Relaxed surfaces of ZnSi2PN5 (P21)

Miller indices refer to the conventional cell with roughly a = 7.8 Å, b = 4.9 Å, c = 5.4 Å, beta = 110.1°. A slab's termination, or an adsorbate's site, needn't be the most stable one. Unless it was free, the lattice is the bulk crystal's, which may come from another functional.

A (100) slab (20 N, 4 P, 8 Si and 4 Zn atoms), relaxed in r2SCAN:
36
Lattice="4.8666 0 0 0 5.3496 0 0 0 27.1059" pbc="T T F"
N 0.665 4.306 7.03
Zn 1.413 0.676 7.287
N 3.295 0.643 7.432
Si 3.962 4.487 7.462
N 3.036 3.193 7.986
N 0.529 1.967 8.275
Si 1.333 3.444 8.386
P 3.828 1.764 8.517
N 1.008 4.318 9.777
N 3.388 1.43 9.977
P 1.472 3.945 11.219
Si 3.839 2.292 11.303
N 3.052 3.783 11.467
N 0.692 2.478 11.681
N 0.983 5.006 12.473
Si 1.428 1.311 12.728
N 3.202 1.465 12.803
Zn 3.879 4.854 12.805
N 0.769 1.865 14.303
Zn 1.445 3.826 14.3
Si 3.861 2.019 14.378
N 3.417 3.674 14.633
N 3.125 0.852 15.425
N 0.618 4.897 15.638
Si 1.406 1.038 15.803
P 3.906 4.734 15.887
N 0.955 1.9 17.129
N 3.442 4.362 17.328
P 1.395 1.566 18.589
Si 3.766 5.235 18.72
N 2.963 1.363 18.831
N 0.603 0.137 19.12
Si 1.529 4.193 19.644
N 0.862 2.687 19.674
Zn 3.847 2.654 19.819
N 3.099 4.373 20.076

A (30-1) slab (50 N, 10 P, 20 Si and 10 Zn atoms), relaxed in r2SCAN with the first 36 atoms held:
90
Lattice="4.8666 0 0 0 15.4471 0 0 0 27.6566" pbc="T T F"
P 3.873 7.611 11.971
Si 3.83 10.706 12.004
N 0.741 10.856 11.994
N 0.662 0.839 12.053
N 0.964 4.75 12.056
Zn 3.85 13.675 12.19
Si 3.809 1.201 12.297
N 0.584 7.549 12.266
N 0.959 13.672 12.532
N 3.392 9.133 12.583
Si 1.376 6.156 12.819
N 3.017 15.255 12.849
Zn 1.417 9.13 12.925
N 3.397 2.607 13.059
N 3.095 6.519 13.062
N 3.174 11.949 13.121
Si 1.397 12.098 13.111
P 1.44 15.194 13.144
P 3.873 2.904 14.512
Si 3.83 5.999 14.546
N 0.741 6.148 14.535
N 0.964 0.043 14.598
N 0.662 11.579 14.595
Zn 3.85 8.968 14.732
N 0.584 2.842 14.808
Si 3.809 11.941 14.838
N 3.392 4.425 15.125
N 0.959 8.965 15.074
Si 1.376 1.449 15.36
N 3.017 10.548 15.391
Zn 1.417 4.422 15.466
N 3.095 1.811 15.604
N 3.397 13.347 15.601
N 3.174 7.242 15.663
Si 1.397 7.391 15.652
P 1.44 10.487 15.686
N 0.401 10.399 6.866
N 2.728 9.393 7.154
Zn 3.691 7.78 7.273
Si 3.732 10.696 7.281
N 0.704 7.758 7.51
P 1.198 9.357 7.763
N 3.244 12.116 8.001
N 2.994 6.194 8.074
Si 1.41 6.524 8.352
N 0.711 0.245 9.371
N 0.555 5.538 9.446
N 1.112 9.554 9.353
P 3.858 12.32 9.424
Zn 1.47 13.915 9.539
Si 3.71 5.972 9.626
N 0.564 12.296 9.699
Si 4.024 15.388 9.805
N 3.368 13.875 9.947
N 0.907 2.942 10.113
Zn 3.889 3.044 10.173
N 2.927 4.58 10.212
Si 1.388 10.886 10.245
N 3.135 1.213 10.54
Si 1.36 1.384 10.529
N 3.391 7.343 10.524
N 3.113 11.272 10.521
P 1.37 4.463 10.567
Si 3.793 1.266 17.128
N 0.702 1.438 17.116
N 0.68 6.825 17.135
N 0.958 10.754 17.132
P 3.803 13.634 17.09
Si 3.821 7.212 17.412
N 0.494 13.518 17.445
Zn 1.456 15.054 17.484
N 3.34 15.156 17.544
N 0.934 4.222 17.71
Si 1.591 2.71 17.852
N 2.998 5.801 17.958
Si 1.276 12.125 18.031
Zn 3.903 4.183 18.118
P 1.425 5.777 18.232
N 2.988 12.56 18.211
N 3.144 2.405 18.286
N 3.546 8.543 18.304
Si 3.844 11.574 19.304
N 0.561 11.904 19.582
N 0.81 5.982 19.656
P 3.632 8.74 19.894
N 3.137 10.339 20.146
Si 1.299 7.401 20.376
Zn 1.258 10.318 20.384
N 0.295 8.704 20.502
N 2.835 7.699 20.79

A (20-1) slab (30 N, 6 P, 12 Si and 6 Zn atoms), relaxed in r2SCAN with the first 22 atoms held:
54
Lattice="4.8666 0 0 0 11.0365 0 0 0 24.2856" pbc="T T F"
Si 1.376 7.514 10.048
N 3.095 7.923 10.201
N 0.662 2.163 10.527
Si 3.809 2.572 10.681
N 3.397 4.116 11.099
Zn 3.85 10.691 11.262
N 3.017 1.344 11.539
N 0.959 10.767 11.595
N 0.741 7.902 11.72
P 1.44 1.352 11.841
Si 3.83 7.759 11.765
P 3.873 4.739 12.445
Si 1.397 9.368 12.521
N 3.174 9.226 12.565
N 0.584 4.747 12.746
N 3.392 6.361 12.69
Zn 1.417 6.437 13.024
N 0.964 1.975 13.187
Si 1.376 3.519 13.605
N 3.095 3.927 13.758
N 0.662 9.204 14.085
Si 3.809 9.613 14.238
N 0.483 6.145 6.914
Si 3.834 6.6 7.268
N 3.306 8.148 7.546
N 2.825 5.318 7.557
Zn 3.838 3.832 7.976
N 0.689 0.952 8.08
N 0.855 3.754 8.135
P 1.269 5.386 8.079
Si 3.995 0.762 8.547
Zn 1.441 10.34 8.751
Si 1.335 2.36 8.91
P 3.854 8.711 8.897
N 3.116 2.179 8.956
N 3.356 10.344 9.043
N 0.56 8.758 9.184
N 1.066 5.996 9.542
N 3.5 0.095 14.744
N 2.993 8.37 15.101
N 0.923 6.784 15.242
N 0.683 3.912 15.329
Si 3.769 3.731 15.375
P 1.421 8.416 15.389
Zn 3.874 6.787 15.534
Si 1.561 5.329 15.739
P 3.702 0.705 16.206
N 3.289 2.337 16.15
N 3.122 5.138 16.206
Zn 1.405 2.259 16.309
N 0.392 0.773 16.729
N 0.873 8.979 16.74
Si 1.401 10.527 17.018
N 2.916 10.982 17.371
